Relaxed point defects in GeAsCuS (Pmn21)

Each is one defect in a periodic cell, named by the atoms that it adds and removes. Nearby atoms may have rearranged, and its site needn't be the most stable one. Unless it was free, the lattice is the bulk crystal's, which may come from another functional.

As in place of one S atom (As13Cu12Ge12S11, charge -1), loosely relaxed in r2SCAN:
48
Lattice="3.8317 -6.6192 6.3255 3.8317 -6.6192 -6.3255 7.6634 6.6192 0" pbc="T T T"
As 3.826 -5.91 -3.972
As 7.656 -5.94 -3.947
S 5.787 -2.826 -3.907
S 9.573 -2.815 -3.866
Ge 5.743 -0.699 -3.25
Ge 5.724 -7.293 -3.243
Ge 9.588 -0.67 -3.242
Cu 3.828 -3.744 -3.092
Cu 7.663 -3.773 -2.993
Cu 11.464 -3.754 -2.994
As 5.724 -7.315 -0.776
As 9.576 -7.325 -0.788
As 3.837 -3.61 -0.753
As 1.904 -0.736 -0.77
As 5.799 -0.722 -0.763
As 9.604 -0.705 -0.768
S 7.658 -10.395 -0.707
S 7.705 -3.82 -0.696
S 11.498 -3.811 -0.703
S 7.632 2.848 -0.725
Ge 7.667 -12.551 -0.13
Ge 7.653 -5.965 -0.098
Ge 11.486 -5.952 -0.091
Ge 3.833 -5.84 -0.138
Ge 3.846 0.628 -0.098
Ge 7.689 0.7 -0.127
Cu 5.75 -9.483 0.121
Cu 9.605 -9.498 0.136
Cu 1.834 -2.868 0.217
Cu 5.84 -2.859 0.223
Cu 9.604 -2.877 0.177
Cu 5.743 3.75 0.172
S 5.739 -9.445 2.402
As 3.83 -5.927 2.373
As 7.647 -5.949 2.386
As 11.487 -5.928 2.391
As 7.666 0.707 2.363
S 1.903 -2.821 2.495
S 5.779 -2.828 2.498
S 9.576 -2.824 2.464
Ge 5.721 -7.321 3.076
Ge 5.757 -0.676 3.061
Ge 9.578 -0.67 3.063
Cu 3.83 -3.76 3.325
Cu 7.677 -3.785 3.342
Cu 11.49 -3.744 3.308
As 9.566 -0.701 5.532
S 7.672 -3.841 5.632

As in place of one Cu atom (As13Cu11Ge12S12, charge +2), loosely relaxed in r2SCAN:
48
Lattice="3.8317 -6.6192 6.3255 3.8317 -6.6192 -6.3255 7.6634 6.6192 0" pbc="T T T"
As 3.825 -5.934 -3.961
As 7.716 -5.897 -3.962
S 5.992 -2.785 -4.023
S 9.639 -2.757 -3.877
Ge 5.76 -0.65 -3.261
Ge 5.82 -7.241 -3.218
Ge 9.514 -0.649 -3.199
Cu 7.759 -3.745 -2.98
Cu 11.488 -3.74 -3.001
As 3.828 -3.537 -2.972
As 5.779 -7.339 -0.767
As 9.587 -7.328 -0.8
As 1.92 -0.702 -0.768
As 5.753 -0.746 -0.792
S 7.676 -10.405 -0.742
S 7.668 -3.817 -0.702
S 11.482 -3.825 -0.718
As 9.548 -0.758 -0.75
S 7.673 2.794 -0.691
S 3.815 -3.91 -0.507
Ge 7.655 -12.537 -0.153
Ge 7.686 -5.955 -0.096
Ge 11.497 -5.963 -0.107
Ge 3.857 0.662 -0.113
Ge 7.655 0.652 -0.075
Ge 3.822 -6.097 -0.02
Cu 5.75 -9.542 0.064
Cu 9.608 -9.522 0.057
Cu 1.904 -2.863 0.185
Cu 5.764 -2.9 0.183
Cu 9.597 -2.925 0.178
Cu 5.765 3.714 0.167
S 5.514 -9.391 2.321
As 3.797 -5.909 2.421
As 7.661 -5.93 2.375
As 11.472 -5.891 2.369
As 7.66 0.718 2.39
S 5.753 -2.819 2.452
S 9.545 -2.806 2.458
S 1.894 -2.749 2.464
Ge 5.718 -7.249 3.08
Ge 5.768 -0.678 3.06
Ge 9.552 -0.677 3.093
Cu 7.647 -3.76 3.305
Cu 3.798 -3.7 3.279
Cu 11.396 -3.759 3.37
S 7.701 -3.823 5.594
As 9.583 -0.726 5.573

As in place of one Cu atom (As13Cu11Ge12S12, charge +1, atomic moments summing to 0.6 μB), relaxed in r2SCAN:
48
Lattice="3.8317 -6.6192 6.3255 3.8317 -6.6192 -6.3255 7.6634 6.6192 0" pbc="T T T"
As 7.665 -5.926 -3.968
S 5.949 -2.765 -3.981
As 3.817 -5.865 -3.94
S 9.624 -2.813 -3.894
Ge 5.733 -7.263 -3.267
Ge 9.587 -0.674 -3.269
Ge 5.778 -0.615 -3.281
Cu 7.749 -3.769 -3.007
Cu 11.491 -3.754 -3.013
As 3.859 -3.067 -2.65
As 5.775 -7.361 -0.803
As 9.578 -7.337 -0.805
As 9.546 -0.77 -0.803
As 1.918 -0.735 -0.797
As 5.753 -0.731 -0.817
S 7.689 -10.473 -0.743
S 7.672 -3.826 -0.721
S 11.489 -3.824 -0.724
S 7.651 2.786 -0.714
S 3.823 -3.893 -0.411
Ge 7.657 -12.613 -0.096
Ge 7.669 -5.966 -0.113
Ge 11.493 -5.964 -0.11
Ge 3.835 0.635 -0.117
Ge 7.663 0.642 -0.101
Ge 3.816 -6.119 -0.047
Cu 5.782 -9.563 0.079
Cu 9.597 -9.534 0.082
Cu 1.86 -2.877 0.192
Cu 5.804 -2.872 0.194
Cu 9.595 -2.921 0.172
Cu 5.756 3.722 0.156
S 5.599 -9.389 2.348
As 3.78 -5.923 2.398
As 7.654 -5.918 2.356
As 11.522 -5.894 2.359
As 7.66 0.696 2.371
S 1.899 -2.788 2.461
S 5.756 -2.817 2.464
S 9.565 -2.834 2.451
Ge 5.713 -7.243 3.07
Ge 5.745 -0.672 3.052
Ge 9.549 -0.697 3.082
Cu 7.655 -3.761 3.312
Cu 3.807 -3.73 3.296
Cu 11.443 -3.746 3.339
As 9.561 -0.734 5.545
S 7.688 -3.847 5.6

As in place of one Ge atom (As13Cu12Ge11S12, charge +1), relaxed in r2SCAN:
48
Lattice="3.8317 -6.6192 6.3255 3.8317 -6.6192 -6.3255 7.6634 6.6192 0" pbc="T T T"
As 3.821 -5.904 -3.922
As 7.662 -5.916 -3.946
S 5.765 -2.823 -3.859
S 9.587 -2.831 -3.858
Ge 5.755 -7.304 -3.275
Ge 5.738 -0.676 -3.263
Ge 9.553 -0.688 -3.269
Cu 7.664 -3.757 -2.992
Cu 3.834 -3.742 -2.997
Cu 11.492 -3.745 -3.004
As 5.748 -7.31 -0.791
As 9.577 -7.327 -0.793
As 1.948 -0.716 -0.789
As 5.749 -0.713 -0.789
As 9.584 -0.715 -0.789
S 7.667 -10.386 -0.689
S 3.842 -3.8 -0.71
S 7.661 -3.798 -0.699
S 11.505 -3.806 -0.709
S 7.664 2.806 -0.711
As 7.665 -12.543 -0.106
Ge 3.824 -5.948 -0.102
Ge 7.669 -5.938 -0.103
Ge 11.482 -5.942 -0.091
Ge 3.863 0.696 -0.092
Ge 7.666 0.66 -0.106
Cu 1.928 -2.883 0.148
Cu 5.752 -9.479 0.159
Cu 9.596 -9.487 0.175
Cu 5.753 -2.872 0.179
Cu 9.593 -2.883 0.159
Cu 5.76 3.723 0.173
As 3.823 -5.915 2.38
As 7.657 -5.915 2.377
As 11.484 -5.912 2.381
As 7.663 0.703 2.375
S 5.755 -9.439 2.464
S 1.927 -2.827 2.455
S 5.747 -2.818 2.464
S 9.588 -2.827 2.454
Ge 5.741 -7.291 3.042
Ge 9.575 -0.683 3.041
Ge 5.748 -0.673 3.057
Cu 3.831 -3.752 3.342
Cu 7.655 -3.743 3.305
Cu 11.487 -3.741 3.32
As 9.564 -0.737 5.537
S 7.664 -3.783 5.607

Cu in place of one S atom (As12Cu13Ge12S11, charge +1), loosely relaxed in r2SCAN:
48
Lattice="3.8317 -6.6192 6.3255 3.8317 -6.6192 -6.3255 7.6634 6.6192 0" pbc="T T T"
As 7.667 -5.969 -3.93
As 3.821 -5.948 -3.929
S 5.825 -2.871 -3.857
S 9.609 -2.816 -3.876
Cu 3.843 -3.664 -3.282
Ge 5.744 -0.708 -3.29
Ge 5.743 -7.297 -3.206
Ge 9.559 -0.687 -3.224
Cu 7.732 -3.8 -3.021
Cu 11.482 -3.762 -2.995
As 9.59 -7.368 -0.773
Cu 3.817 -3.238 -0.785
As 5.685 -0.798 -0.823
As 1.917 -0.71 -0.828
As 9.688 -0.667 -0.761
S 7.667 -10.445 -0.667
As 5.661 -7.243 -0.74
S 7.731 -3.841 -0.736
S 11.511 -3.83 -0.703
S 7.628 2.696 -0.741
Ge 3.821 -5.57 -0.247
Ge 7.645 -12.601 -0.079
Ge 7.671 -5.992 -0.1
Ge 11.509 -5.979 -0.103
Ge 7.673 0.542 -0.075
Ge 3.83 0.629 -0.079
Cu 5.738 -9.479 0.176
Cu 9.6 -9.537 0.164
Cu 9.626 -2.868 0.172
Cu 5.783 3.717 0.154
Cu 6.046 -2.824 0.302
Cu 9.224 3.856 0.291
As 3.807 -5.882 2.3
As 7.668 -5.943 2.373
As 11.489 -5.942 2.374
As 7.644 0.68 2.388
S 5.72 -9.446 2.49
S 5.742 -2.875 2.497
S 1.93 -2.83 2.485
S 9.572 -2.819 2.463
Ge 5.703 -7.259 3.011
Ge 9.595 -0.661 3.036
Ge 5.748 -0.712 3.086
Cu 7.674 -3.784 3.342
Cu 11.455 -3.767 3.306
Cu 3.804 -3.814 3.397
As 9.591 -0.738 5.523
S 7.688 -3.854 5.635

Cu in place of one S atom (As12Cu13Ge12S11, charge -1), loosely relaxed in r2SCAN:
48
Lattice="3.8317 -6.6192 6.3255 3.8317 -6.6192 -6.3255 7.6634 6.6192 0" pbc="T T T"
As 3.826 -5.947 -4.057
As 7.664 -5.95 -3.943
S 5.776 -2.862 -3.857
S 9.577 -2.774 -3.856
Cu 3.802 -3.728 -3.288
Ge 5.75 -0.696 -3.293
Ge 5.705 -7.246 -3.216
Ge 9.617 -0.627 -3.203
Cu 7.695 -3.782 -3.016
Cu 11.477 -3.756 -3.024
As 2.261 -1.083 -0.89
As 9.619 -7.303 -0.781
Cu 3.725 -3.048 -0.832
As 5.782 -0.726 -0.814
S 7.522 -10.148 -0.67
As 5.612 -7.184 -0.736
S 7.71 -3.82 -0.722
S 11.422 -3.777 -0.724
As 9.772 -0.538 -0.721
S 7.533 2.775 -0.741
Ge 7.922 -12.394 -0.318
Ge 3.893 -5.415 -0.245
Ge 7.657 -5.989 -0.128
Ge 11.54 -5.925 -0.122
Ge 3.843 0.584 -0.1
Ge 7.721 0.623 -0.104
Cu 9.564 -9.472 0.154
Cu 5.576 -9.376 0.164
Cu 9.59 -2.745 0.18
Cu 5.696 3.837 0.175
Cu 6.033 -2.78 0.296
Cu 9.147 3.742 0.395
As 3.842 -5.917 2.318
As 7.671 -5.946 2.346
S 5.681 -9.472 2.422
As 11.498 -5.946 2.371
As 7.662 0.689 2.379
S 5.738 -2.86 2.494
S 1.93 -2.811 2.543
S 9.548 -2.787 2.466
Ge 5.758 -7.321 3.039
Ge 5.749 -0.69 3.074
Ge 9.598 -0.637 3.108
Cu 7.676 -3.788 3.349
Cu 11.428 -3.79 3.292
Cu 3.804 -3.851 3.414
S 7.619 -3.869 5.65
As 9.673 -0.595 5.575

Cu in place of one S atom (As12Cu13Ge12S11, charge -3), loosely relaxed in r2SCAN:
48
Lattice="3.8317 -6.6192 6.3255 3.8317 -6.6192 -6.3255 7.6634 6.6192 0" pbc="T T T"
As 3.815 -5.984 -4.1
As 7.652 -6.018 -3.953
S 5.783 -2.911 -3.903
S 9.557 -2.784 -3.864
Ge 5.672 -7.288 -3.19
Cu 3.841 -3.849 -3.153
Ge 5.735 -0.764 -3.238
Ge 9.612 -0.636 -3.186
Cu 7.686 -3.845 -3.017
Cu 11.438 -3.813 -3.035
Cu 3.858 -2.724 -0.935
As 9.656 -7.298 -0.76
As 5.645 -0.958 -0.786
S 7.594 2.911 -0.759
As 5.493 -7.036 -0.727
S 7.791 -3.852 -0.718
S 11.442 -3.74 -0.736
As 2.052 -1.049 -0.727
As 9.793 -0.467 -0.746
S 7.503 -9.972 -0.627
Ge 7.858 -12.273 -0.392
Ge 3.728 -5.059 -0.365
Ge 7.633 0.654 -0.254
Ge 7.654 -6.034 -0.112
Ge 11.556 -5.89 -0.114
Ge 3.805 0.522 -0.12
Cu 9.644 -9.493 0.122
Cu 5.53 -9.235 0.188
Cu 9.6 -2.695 0.18
Cu 5.705 3.842 0.181
Cu 6.019 -3.004 0.333
Cu 9.507 3.354 0.327
As 3.86 -5.911 2.292
As 7.653 0.664 2.284
S 5.755 -9.465 2.44
As 7.673 -6 2.372
As 11.488 -5.957 2.387
S 1.914 -2.859 2.543
S 5.726 -2.897 2.539
S 9.571 -2.757 2.467
Ge 5.778 -0.7 3.078
Ge 9.596 -0.588 3.1
Ge 5.719 -7.327 3.155
Cu 7.697 -3.812 3.334
Cu 11.48 -3.753 3.284
Cu 3.784 -3.889 3.517
S 7.68 -3.9 5.635
As 9.677 -0.583 5.562

Cu in place of one S atom (As12Cu13Ge12S11, charge -2, atomic moments summing to 0.6 μB), loosely relaxed in r2SCAN:
48
Lattice="3.8317 -6.6192 6.3255 3.8317 -6.6192 -6.3255 7.6634 6.6192 0" pbc="T T T"
As 3.82 -5.983 -4.101
As 7.658 -5.996 -3.938
S 5.759 -2.901 -3.857
S 9.568 -2.789 -3.865
Ge 5.747 -0.734 -3.268
Ge 5.682 -7.286 -3.207
Cu 3.81 -3.844 -3.165
Ge 9.612 -0.639 -3.209
Cu 7.694 -3.816 -3.021
Cu 11.465 -3.784 -3.042
Cu 3.881 -2.763 -0.921
As 9.634 -7.296 -0.755
As 2.103 -1.028 -0.777
As 5.681 -0.848 -0.796
As 5.52 -7.069 -0.733
S 7.763 -3.828 -0.721
S 11.444 -3.761 -0.744
As 9.788 -0.502 -0.749
S 7.57 2.779 -0.731
S 7.486 -10.001 -0.64
Ge 7.873 -12.288 -0.394
Ge 3.753 -5.139 -0.372
Ge 7.68 0.581 -0.163
Ge 7.644 -6.006 -0.117
Ge 11.559 -5.912 -0.129
Ge 3.805 0.563 -0.097
Cu 9.58 -9.478 0.162
Cu 5.524 -9.26 0.19
Cu 9.609 -2.73 0.176
Cu 5.712 3.818 0.171
Cu 9.464 3.445 0.285
Cu 6.055 -2.887 0.354
As 3.85 -5.908 2.28
As 7.659 0.667 2.332
S 5.717 -9.473 2.448
As 7.672 -5.981 2.364
As 11.497 -5.956 2.366
S 5.732 -2.883 2.543
S 1.934 -2.847 2.514
S 9.563 -2.774 2.464
Ge 5.727 -7.321 3.113
Ge 5.766 -0.698 3.094
Ge 9.608 -0.613 3.098
Cu 7.691 -3.807 3.345
Cu 11.447 -3.781 3.306
Cu 3.786 -3.887 3.496
As 9.684 -0.602 5.562
S 7.631 -3.875 5.65

Cu in place of one S atom (As12Cu13Ge12S11, charge -4, atomic moments summing to 0.6 μB), relaxed in r2SCAN:
48
Lattice="3.8317 -6.6192 6.3255 3.8317 -6.6192 -6.3255 7.6634 6.6192 0" pbc="T T T"
As 3.823 -6.004 -4.225
As 7.637 -6.011 -3.91
S 5.754 -2.911 -3.891
S 9.551 -2.798 -3.853
Ge 5.641 -7.295 -3.198
Ge 5.713 -0.761 -3.224
Ge 9.648 -0.637 -3.203
Cu 3.857 -3.978 -3.042
Cu 7.665 -3.821 -2.992
Cu 11.44 -3.839 -3.027
Cu 3.912 -2.615 -0.987
As 5.657 -0.923 -0.768
As 9.884 -0.445 -0.769
As 9.627 -7.278 -0.725
As 5.397 -6.976 -0.741
Ge 3.741 -4.935 -0.714
S 7.775 -3.828 -0.691
S 11.445 -3.742 -0.721
As 2.078 -1.068 -0.686
S 7.649 2.937 -0.733
S 7.493 -9.944 -0.648
Ge 7.692 0.661 -0.268
Ge 7.601 -6.023 -0.103
Ge 11.533 -5.89 -0.079
Ge 3.81 0.534 -0.08
Cu 9.622 -9.481 0.141
Cu 5.543 -9.191 0.185
Cu 9.601 -2.689 0.182
Cu 5.722 3.822 0.188
Cu 1.967 -3.32 0.314
Cu 6.034 -2.944 0.38
As 3.869 -6.012 2.284
As 7.657 0.636 2.292
S 5.773 -9.481 2.431
As 7.63 -6.018 2.394
As 11.487 -5.965 2.415
S 1.904 -2.867 2.548
S 9.565 -2.77 2.474
S 5.715 -2.895 2.581
Ge 5.767 -0.697 3.115
Ge 9.596 -0.605 3.139
Ge 5.696 -7.37 3.221
Cu 7.69 -3.825 3.344
Cu 11.49 -3.744 3.291
Cu 3.748 -3.97 3.492
As 9.632 -0.599 5.576
S 7.671 -3.892 5.653
Ge 4.006 -5.653 5.767

Cu in place of one As atom (As11Cu13Ge12S12, charge -2), loosely relaxed in r2SCAN:
48
Lattice="3.8317 -6.6192 6.3255 3.8317 -6.6192 -6.3255 7.6634 6.6192 0" pbc="T T T"
Cu 3.823 -5.941 -3.992
As 7.704 -5.994 -3.939
S 5.745 -2.938 -3.876
S 9.575 -2.716 -3.829
Ge 5.623 -7.188 -3.305
Ge 5.704 -0.746 -3.285
Ge 9.68 -0.499 -3.243
Cu 7.712 -3.814 -3.024
Cu 11.481 -3.722 -3.021
Cu 3.819 -3.56 -2.903
S 7.676 -10.313 -0.857
As 5.774 -7.338 -0.797
As 9.615 -7.329 -0.782
As 5.749 -0.729 -0.8
As 9.528 -0.727 -0.766
As 1.855 -0.641 -0.799
S 3.802 -3.856 -0.684
S 7.69 -3.85 -0.716
S 11.501 -3.817 -0.704
S 7.632 2.811 -0.706
Ge 3.824 -6.03 -0.096
Ge 7.667 -5.992 -0.094
Ge 11.524 -5.96 -0.07
Ge 3.831 0.635 -0.094
Ge 7.657 0.665 -0.084
Ge 7.689 -12.352 0.062
Cu 5.77 -9.495 0.143
Cu 9.592 -9.502 0.148
Cu 5.765 -2.912 0.115
Cu 1.893 -2.825 0.145
Cu 9.596 -2.892 0.181
Cu 5.754 3.834 0.195
S 5.728 -9.545 2.442
As 7.634 -5.98 2.377
As 11.42 -5.99 2.403
As 3.832 -5.948 2.359
S 1.916 -2.77 2.439
S 5.802 -2.837 2.413
As 7.663 0.719 2.388
S 9.567 -2.818 2.472
Ge 5.721 -7.359 3.069
Ge 5.779 -0.691 3.056
Ge 9.564 -0.66 3.093
Cu 3.831 -3.72 3.205
Cu 7.664 -3.809 3.345
Cu 11.437 -3.803 3.315
As 9.656 -0.613 5.549
S 7.697 -3.82 5.644

Cu in place of one As atom (As11Cu13Ge12S12, charge -4), loosely relaxed in r2SCAN:
48
Lattice="3.8317 -6.6192 6.3255 3.8317 -6.6192 -6.3255 7.6634 6.6192 0" pbc="T T T"
Cu 3.591 -5.766 -4.047
As 7.581 -5.966 -3.915
S 5.813 -2.866 -3.907
S 9.529 -2.846 -3.855
Ge 9.653 -0.638 -3.363
Ge 5.613 -0.714 -3.289
Ge 5.409 -6.974 -3.239
Cu 7.67 -3.821 -2.972
Cu 11.48 -3.709 -3
Cu 4.105 -3.686 -2.733
As 1.889 -0.664 -1.03
S 7.72 -10.378 -0.866
As 9.591 -7.293 -0.778
As 5.722 -0.672 -0.794
As 9.528 -0.68 -0.817
As 5.73 -7.318 -0.707
S 7.713 -3.815 -0.677
S 11.547 -3.777 -0.681
S 7.695 2.844 -0.699
S 3.859 -3.781 -0.547
Ge 3.747 0.626 -0.097
Ge 7.654 0.689 -0.101
Ge 7.805 -12.501 0
Ge 3.771 -5.963 -0.001
Ge 7.655 -5.96 -0.018
Ge 11.508 -5.929 -0.049
Cu 9.615 -9.504 0.096
Cu 5.884 -9.516 0.233
Cu 5.825 -2.821 0.183
Cu 9.635 -2.829 0.19
Cu 1.907 -2.698 0.175
Cu 5.787 3.841 0.161
S 6.101 -10.443 2.36
As 7.497 -6.004 2.417
As 11.357 -6.02 2.42
As 3.729 -5.81 2.406
As 7.629 0.725 2.381
S 5.82 -2.79 2.474
S 9.709 -2.809 2.492
S 1.809 -2.578 2.473
Ge 5.54 -7.704 2.672
Ge 5.698 -0.632 3.06
Ge 9.557 -0.618 3.082
Cu 3.736 -3.57 3.206
Cu 7.736 -3.797 3.315
Cu 11.635 -3.821 3.31
As 9.635 -0.598 5.54
S 7.735 -3.825 5.626

Cu in place of one As atom (As11Cu13Ge12S12, charge -3, atomic moments summing to 0.7 μB), loosely relaxed in r2SCAN:
48
Lattice="3.8317 -6.6192 6.3255 3.8317 -6.6192 -6.3255 7.6634 6.6192 0" pbc="T T T"
Cu 3.586 -5.754 -4.016
As 7.593 -5.953 -3.931
S 5.801 -2.869 -3.909
S 9.549 -2.794 -3.862
Ge 5.434 -7.032 -3.278
Ge 5.626 -0.71 -3.29
Ge 9.624 -0.596 -3.29
Cu 7.69 -3.798 -2.988
Cu 11.472 -3.71 -3
Cu 4.05 -3.611 -2.752
As 1.885 -0.65 -0.994
S 7.697 -10.367 -0.864
As 9.596 -7.301 -0.779
As 5.73 -0.685 -0.796
As 9.518 -0.698 -0.779
As 5.729 -7.307 -0.735
S 7.707 -3.818 -0.692
S 11.536 -3.784 -0.683
S 7.696 2.841 -0.699
S 3.857 -3.79 -0.565
Ge 11.518 -5.937 -0.062
Ge 3.774 0.626 -0.109
Ge 7.644 0.691 -0.094
Ge 7.785 -12.475 0.01
Ge 3.777 -5.972 -0.018
Ge 7.661 -5.96 -0.041
Cu 9.604 -9.516 0.095
Cu 5.863 -9.475 0.244
Cu 9.624 -2.855 0.202
Cu 5.823 -2.833 0.182
Cu 1.913 -2.707 0.164
Cu 5.781 3.828 0.157
S 6.053 -10.423 2.342
As 7.517 -5.996 2.4
As 11.358 -6.016 2.408
As 3.773 -5.862 2.4
As 7.637 0.727 2.381
S 5.82 -2.792 2.467
S 9.693 -2.82 2.499
S 1.832 -2.628 2.455
Ge 5.608 -7.68 2.74
Ge 5.707 -0.635 3.061
Ge 9.558 -0.63 3.088
Cu 3.761 -3.601 3.203
Cu 7.723 -3.793 3.324
Cu 11.61 -3.828 3.32
As 9.641 -0.609 5.546
S 7.728 -3.823 5.626

Cu in place of one Ge atom (As12Cu13Ge11S12, charge -3), loosely relaxed in r2SCAN:
48
Lattice="3.8317 -6.6192 6.3255 3.8317 -6.6192 -6.3255 7.6634 6.6192 0" pbc="T T T"
As 3.829 -5.942 -4.08
As 7.627 -5.963 -3.961
S 9.584 -2.797 -3.869
S 5.735 -2.852 -3.845
Ge 5.763 -0.696 -3.279
Ge 5.66 -7.279 -3.24
Ge 9.647 -0.633 -3.245
Cu 7.673 -3.784 -3.027
Cu 11.497 -3.747 -3.019
Cu 3.818 -3.876 -2.95
As 5.738 -7.351 -0.753
As 9.611 -7.323 -0.77
As 5.755 -0.69 -0.798
As 9.58 -0.687 -0.762
As 1.789 -0.596 -0.769
S 7.692 -10.313 -0.735
S 3.805 -3.765 -0.668
S 7.667 -3.825 -0.714
S 11.509 -3.787 -0.706
S 7.659 2.834 -0.702
Ge 11.562 -5.97 -0.157
Cu 7.651 -12.449 -0.146
Ge 7.669 -5.981 -0.1
Ge 3.846 -5.923 -0.071
Ge 3.771 0.61 -0.138
Ge 7.66 0.688 -0.093
Cu 1.907 -2.761 0.123
Cu 5.736 3.812 0.137
Cu 5.795 -9.532 0.16
Cu 9.584 -9.488 0.173
Cu 5.764 -2.86 0.152
Cu 9.593 -2.881 0.163
As 11.514 -5.948 2.349
As 7.655 -5.961 2.374
As 3.82 -5.932 2.399
S 1.931 -2.808 2.429
S 5.777 -2.834 2.448
As 7.647 0.686 2.378
S 5.78 -9.474 2.457
S 9.587 -2.837 2.454
Ge 5.741 -7.338 3.13
Ge 5.725 -0.688 3.067
Ge 9.559 -0.695 3.138
Cu 7.672 -3.794 3.342
Cu 11.502 -3.777 3.31
Cu 3.822 -3.742 3.34
S 7.674 -3.833 5.646
As 9.69 -0.623 5.569

Cu in place of one Ge atom (As12Cu13Ge11S12, charge -2, atomic moments summing to 0.8 μB), loosely relaxed in r2SCAN:
48
Lattice="3.8317 -6.6192 6.3255 3.8317 -6.6192 -6.3255 7.6634 6.6192 0" pbc="T T T"
As 3.823 -5.933 -4.069
As 7.638 -5.949 -3.963
S 5.72 -2.857 -3.862
S 9.579 -2.803 -3.871
Ge 5.675 -7.271 -3.256
Ge 5.762 -0.696 -3.289
Ge 9.633 -0.64 -3.259
Cu 3.802 -3.845 -2.95
Cu 7.658 -3.771 -3.023
Cu 11.489 -3.741 -3.005
As 5.734 -7.342 -0.762
As 9.615 -7.315 -0.785
As 5.761 -0.695 -0.805
As 9.589 -0.692 -0.772
As 1.798 -0.615 -0.764
S 7.694 -10.32 -0.728
S 3.795 -3.776 -0.677
S 7.661 -3.826 -0.708
S 11.512 -3.793 -0.695
S 7.658 2.83 -0.703
Cu 7.655 -12.442 -0.143
Ge 7.67 -5.981 -0.102
Ge 11.566 -5.974 -0.143
Ge 3.843 -5.931 -0.07
Ge 3.778 0.602 -0.138
Ge 7.668 0.682 -0.099
Cu 5.749 -2.868 0.15
Cu 5.731 3.807 0.137
Cu 5.804 -9.536 0.163
Cu 9.6 -9.496 0.164
Cu 9.592 -2.881 0.16
Cu 1.904 -2.784 0.153
As 7.657 -5.958 2.377
As 3.828 -5.939 2.403
As 11.506 -5.94 2.358
S 5.779 -2.836 2.444
As 7.658 0.691 2.382
S 5.765 -9.464 2.45
S 1.935 -2.818 2.458
S 9.581 -2.828 2.452
Ge 5.746 -7.328 3.129
Ge 5.731 -0.681 3.053
Ge 9.566 -0.69 3.136
Cu 7.672 -3.793 3.34
Cu 11.492 -3.764 3.315
Cu 3.838 -3.733 3.346
S 7.677 -3.843 5.636
As 9.693 -0.627 5.575

Ge in place of one S atom (As12Cu12Ge13S11, charge -2), loosely relaxed in r2SCAN:
48
Lattice="3.8317 -6.6192 6.3255 3.8317 -6.6192 -6.3255 7.6634 6.6192 0" pbc="T T T"
As 3.82 -5.956 -4.057
As 7.662 -5.996 -3.945
S 5.809 -2.88 -3.929
S 9.558 -2.818 -3.861
Ge 5.698 -7.293 -3.226
Cu 3.817 -3.805 -3.162
Ge 5.752 -0.758 -3.245
Ge 9.604 -0.668 -3.232
Cu 7.675 -3.827 -2.996
Cu 11.423 -3.803 -2.981
Ge 3.861 -3.283 -0.881
As 9.585 -7.318 -0.78
As 5.625 -7.196 -0.767
As 9.652 -0.617 -0.763
S 7.611 -10.24 -0.656
S 7.728 -3.847 -0.699
S 11.453 -3.798 -0.696
As 1.96 -0.893 -0.743
As 5.841 -0.774 -0.749
S 7.655 2.912 -0.733
Ge 7.722 -12.479 -0.26
Ge 3.781 -5.546 -0.213
Ge 7.689 0.735 -0.17
Ge 7.64 -5.995 -0.083
Ge 11.483 -5.941 -0.08
Ge 3.861 0.546 -0.097
Cu 9.658 -9.502 0.108
Cu 5.664 -9.37 0.093
Cu 9.58 -2.794 0.185
Cu 5.74 3.761 0.183
Cu 5.909 -2.88 0.277
Cu 1.84 -2.974 0.36
As 7.66 0.678 2.342
S 5.721 -9.478 2.361
As 3.838 -5.961 2.367
As 7.648 -6.003 2.406
As 11.479 -5.956 2.405
S 5.762 -2.875 2.523
S 9.575 -2.83 2.466
S 1.898 -2.854 2.596
Ge 5.707 -7.375 3.102
Ge 5.77 -0.711 3.069
Ge 9.575 -0.671 3.08
Cu 7.686 -3.823 3.333
Cu 11.493 -3.756 3.295
Cu 3.827 -3.842 3.402
As 9.56 -0.679 5.539
S 7.697 -3.905 5.627

Ge in place of one S atom (As12Cu12Ge13S11, charge -1, atomic moments summing to 0.7 μB), relaxed in r2SCAN:
48
Lattice="3.8317 -6.6192 6.3255 3.8317 -6.6192 -6.3255 7.6634 6.6192 0" pbc="T T T"
As 7.662 -5.981 -3.955
As 3.832 -5.932 -3.973
S 5.847 -2.834 -3.941
S 9.576 -2.802 -3.871
Ge 5.763 -0.712 -3.254
Ge 5.72 -7.311 -3.211
Cu 3.889 -3.718 -3.189
Ge 9.584 -0.661 -3.226
Cu 7.697 -3.813 -3.006
Cu 11.438 -3.778 -2.998
As 9.585 -7.337 -0.784
Ge 3.868 -3.432 -0.832
As 5.816 -0.718 -0.764
As 9.626 -0.667 -0.754
S 7.597 -10.308 -0.689
As 5.664 -7.304 -0.748
S 7.716 -3.865 -0.719
S 11.454 -3.797 -0.706
As 1.904 -0.794 -0.738
S 7.629 2.876 -0.71
Ge 7.695 -12.49 -0.164
Ge 7.631 -6.016 -0.102
Ge 11.489 -5.943 -0.106
Ge 3.805 -5.71 -0.149
Ge 3.834 0.585 -0.104
Ge 7.7 0.718 -0.142
Cu 9.608 -9.529 0.102
Cu 5.672 -9.465 0.156
Cu 5.935 -2.849 0.24
Cu 9.56 -2.837 0.189
Cu 5.721 3.793 0.17
Cu 1.864 -2.925 0.255
As 7.651 0.687 2.347
S 5.746 -9.46 2.435
As 3.839 -5.953 2.367
As 7.662 -5.977 2.384
As 11.488 -5.928 2.38
S 5.748 -2.879 2.488
S 1.888 -2.843 2.515
S 9.573 -2.817 2.476
Ge 5.73 -7.329 3.109
Ge 5.757 -0.712 3.06
Ge 9.575 -0.66 3.076
Cu 7.675 -3.804 3.343
Cu 11.488 -3.751 3.321
Cu 3.795 -3.82 3.367
As 9.584 -0.664 5.544
S 7.672 -3.876 5.631
